Trigonal Mn2Ni3AlS8 from first principles

Mn2Ni3AlS8 was derived from Mn2Cr3AlS8 (R-3m; itself a constructed crystal) by replacing Cr by Ni.

How was it computed?
Our DFT code relaxed the cell in r2SCAN, with our DFT code's soft PAW datasets, plane waves to 500 eV, Gaussian smearing of 0.1 eV. A copy was also relaxed with the hybrid HSE06 (our DFT code) and PBEsol (our DFT code).

Computing times, on virtual CPUs of a shared AMD EPYC server
Method | k-points | One run
r2SCAN (our DFT code) | 5×5×5 | 87 s on 1 CPU
r2SCAN (VASP) | 5×5×5 | not given
PBEsol (our DFT code) | 5×5×5 | 73 s on 1 CPU
rMS-RPBEl (VASP) | 5×5×5 | not given
r2SCAN+rVV10 (our DFT code) | 5×5×5 | 59 s on 1 CPU
HSE06 (our DFT code) | 5×5×5 | 57 s on 12 CPUs
HISS (our DFT code) | 5×5×5 | 56 s on 12 CPUs
PBEsol+DMFT (w2dynamics) | 6×6×6 | not given
One run is the wall time to compute the 14-atom cell from scratch, at fixed geometry with those k-points, plus any analysis of its bands, orbitals and charges, which differs between methods. DMFT's k-points and times are for primitive cells, which can have fewer atoms, and one run covers its bands and all the iterations of its loop.

r2SCAN tends to overstate a metal's moments. The formation energy's elemental references include antiferromagnetic fcc Mn and the S8 molecule. HSE06 tends to make a metal's bands too wide and its moments too large, so a GGA is often nearer to measurement. The density of states is a broadened average over interpolated bands, and can be 20% or more from the value at the Fermi level itself. Bulk Mn2Ni3AlS8 was computed with one antiparallel order, which can lower its symmetry. At its relaxed geometry under PBEsol, the parallel order ends within 15 meV per magnetic atom, so the true order is left open. That test may not hold for r2SCAN, which finds much larger moments.

What does the calculation predict?
Property | r2SCAN | HSE06 | PBEsol
Formation energy (eV/atom) | −0.761 | −0.758 | −0.585
Spin moment per atom (μB) | 0.47 | 0.49 | 0.36
Volume per atom (Å³) | 17.00 | 17.64 | 15.51
Density of states within 0.4 eV of E_F (states/eV per atom) | 0.44 | 0.30 | 0.56

It has no band gap in r2SCAN, and the states at the Fermi level are mainly S p and Ni d. It has none in HSE06 or HISS either. Dynamical mean-field theory (PBEsol+DMFT in w2dynamics; U = 6 eV and J = 0.76 eV on Mn d; U = 8.5 eV and J = 0.93 eV on Ni d; a static U of 3 eV on S p) describes the paramagnet at 600 K. Such results depend on U and J, and some true Mott insulators stay metals. The paramagnet is a metal whose carriers scatter off the localised d electrons of Mn, so no mass enhancement is given. It has unscreened d moments of up to 4.5 μB.

What is known of its stability?
At 0 K, the machine-learned potential PET-OMat-S finds no imaginary vibration at the zone centre.

Where are the atoms?
{"space_group": "R-3m (No. 166, hexagonal axes)", "abc_angstrom": [6.967, 6.967, 16.986], "angles": [90, 90, 120], "sites": [["Al", "3a", 0, 0, 0], ["S", "6c", 0, 0, 0.2369], ["S", "18h", 0.1521, 0.3041, 0.0895], ["Ni", "9d", 0, 0.5, 0.5], ["Mn", "6c", 0, 0, 0.3744]]}